Relaxed structures: R-3m CuGaO2(01-12) on Pbca PdSe2(001)

2 cells of CuGaO2(01-12) on 1 of PdSe2(001), with [2-1-10] along [100]; the film is strained by −1.3% and −2.4% in the plane and +1.9% along its normal. The learned potential PET-MAD placed the film on the substrate, for up to three pairs of terminations. DFT then relaxed up to 6 Å on each side of the interface, with the rest of the substrate held and the rest of the film rigid, and the same atoms of each slab alone.

The interface (18 Cu, 18 Ga, 36 O, 12 Pd and 24 Se atoms), relaxed in r2SCAN+rVV10:
108
Lattice="5.7768 0 0 0 5.9009 0 0 0 57.6" pbc="T T F"
Se 3.528 2.279 6.862
Se 5.144 5.23 6.862
Pd 2.916 0.036 7.647
Pd 5.754 2.988 7.651
Se 0.643 0.716 8.306
Se 2.252 3.667 8.307
Se 3.531 0.692 10.673
Se 5.135 3.641 10.674
Pd 0 0 11.378
Pd 2.888 2.95 11.378
Se 0.646 2.25 12.1
Se 2.242 5.2 12.1
Se 3.534 2.25 14.528
Se 5.131 5.2 14.528
Pd 2.888 0 15.25
Pd 0 2.95 15.25
Se 0.646 0.701 15.972
Se 2.242 3.651 15.972
Se 3.534 0.701 18.401
Se 5.131 3.651 18.401
Pd 0 0 19.123
Pd 2.888 2.95 19.123
Se 0.646 2.25 19.845
Se 2.242 5.2 19.845
Se 3.534 2.25 22.273
Se 5.131 5.2 22.273
Pd 2.888 0 22.995
Pd 0 2.95 22.995
Se 0.646 0.699 23.71
Se 2.242 3.652 23.709
Se 3.544 0.749 26.059
Se 5.11 3.659 26.093
Pd 0.004 0.02 26.77
Pd 2.867 2.961 26.808
Se 0.628 2.23 27.548
Se 2.24 5.24 27.48
O 4.164 4.132 29.698
O 1.26 4.122 29.78
Cu 4.151 2.384 30.229
Cu 1.25 2.363 30.268
Ga 2.721 5.202 30.258
Ga 5.588 5.173 30.303
O 1.255 0.586 30.718
O 4.157 0.603 30.7
O 5.589 4.849 32.224
O 2.713 4.853 32.2
Ga 1.265 0.154 32.704
Ga 4.147 0.165 32.705
Cu 2.707 3.101 32.738
Cu 5.591 3.098 32.76
O 2.704 1.348 33.261
O 5.595 1.343 33.263
O 1.262 5.542 34.65
O 4.147 5.543 34.651
Ga 2.705 0.837 35.202
Ga 5.593 0.837 35.202
Cu 1.261 3.787 35.202
Cu 4.149 3.787 35.202
O 1.261 2.036 35.754
O 4.15 2.036 35.754
O 2.704 0.362 37.154
O 5.593 0.362 37.154
Ga 1.26 1.56 37.704
Ga 4.149 1.56 37.704
Cu 2.705 4.511 37.704
Cu 5.593 4.511 37.704
O 2.705 2.76 38.256
O 5.594 2.76 38.256
O 1.26 1.086 39.656
O 4.149 1.086 39.656
Ga 2.705 2.284 40.206
Ga 5.593 2.284 40.206
Cu 1.261 5.235 40.206
Cu 4.149 5.235 40.206
O 1.261 3.483 40.758
O 4.15 3.483 40.758
O 2.704 1.81 42.158
O 5.593 1.81 42.158
Cu 2.705 0.057 42.708
Cu 5.593 0.057 42.708
Ga 1.26 3.008 42.709
Ga 4.149 3.008 42.709
O 2.705 4.207 43.261
O 5.594 4.207 43.261
O 1.26 2.534 44.661
O 4.149 2.534 44.661
Cu 1.261 0.781 45.211
Cu 4.149 0.781 45.211
Ga 2.705 3.732 45.211
Ga 5.593 3.732 45.211
O 1.261 4.931 45.763
O 4.15 4.931 45.763
O 2.704 3.222 47.145
O 5.592 3.222 47.145
Cu 2.706 1.467 47.658
Cu 5.594 1.467 47.658
Ga 1.259 4.397 47.717
Ga 4.148 4.397 47.717
O 2.705 5.614 48.196
O 5.593 5.614 48.196
O 1.261 3.968 49.711
O 4.149 3.968 49.711
Ga 2.705 5.309 50.118
Ga 5.593 5.309 50.118
Cu 1.262 2.164 50.151
Cu 4.15 2.164 50.151
O 1.261 0.415 50.756
O 4.149 0.415 50.756

The strained slab of R-3m CuGaO2(01-12) alone (18 Cu, 18 Ga and 36 O atoms), relaxed in r2SCAN+rVV10:
72
Lattice="5.7768 0 0 0 5.9009 0 0 0 34.56" pbc="T T F"
O 1.25 4.161 6.742
O 4.138 4.161 6.742
Cu 1.25 2.418 7.346
Cu 4.138 2.417 7.346
Ga 2.694 5.173 7.367
Ga 5.582 5.173 7.367
O 1.25 0.615 7.774
O 4.137 0.615 7.774
O 2.694 4.863 9.283
O 5.582 4.863 9.284
Ga 1.25 0.181 9.771
Ga 4.138 0.181 9.771
Cu 2.694 3.113 9.828
Cu 5.583 3.113 9.828
O 2.694 1.358 10.337
O 5.582 1.357 10.337
O 1.249 5.549 11.718
O 4.138 5.549 11.718
Ga 2.693 0.843 12.275
Ga 5.582 0.843 12.275
Cu 1.25 3.793 12.274
Cu 4.138 3.793 12.274
O 1.25 2.042 12.827
O 4.138 2.042 12.827
O 2.693 0.368 14.227
O 5.582 0.368 14.227
Ga 1.249 1.566 14.777
Ga 4.138 1.566 14.777
Cu 2.694 4.517 14.777
Cu 5.582 4.517 14.777
O 2.694 2.765 15.329
O 5.583 2.765 15.329
O 1.249 1.092 16.729
O 4.137 1.092 16.729
Ga 2.693 2.29 17.279
Ga 5.582 2.29 17.279
Cu 1.25 5.241 17.279
Cu 4.138 5.241 17.279
O 1.25 3.489 17.831
O 4.138 3.489 17.831
O 2.693 1.816 19.231
O 5.582 1.816 19.231
Cu 2.694 0.063 19.781
Cu 5.582 0.063 19.781
Ga 1.249 3.014 19.781
Ga 4.138 3.014 19.781
O 2.694 4.213 20.333
O 5.583 4.213 20.333
O 1.249 2.54 21.733
O 4.137 2.54 21.733
Cu 1.25 0.787 22.283
Cu 4.138 0.787 22.283
Ga 2.693 3.738 22.284
Ga 5.582 3.738 22.284
O 1.25 4.937 22.836
O 4.138 4.937 22.836
O 2.693 3.228 24.218
O 5.581 3.228 24.218
Cu 2.695 1.473 24.731
Cu 5.583 1.473 24.731
Ga 1.248 4.402 24.79
Ga 4.137 4.402 24.79
O 2.693 5.62 25.269
O 5.582 5.62 25.269
O 1.25 3.974 26.783
O 4.138 3.974 26.783
Cu 1.25 2.17 27.224
Cu 4.139 2.17 27.224
Ga 2.694 5.315 27.191
Ga 5.582 5.315 27.191
O 1.249 0.421 27.828
O 4.138 0.421 27.828
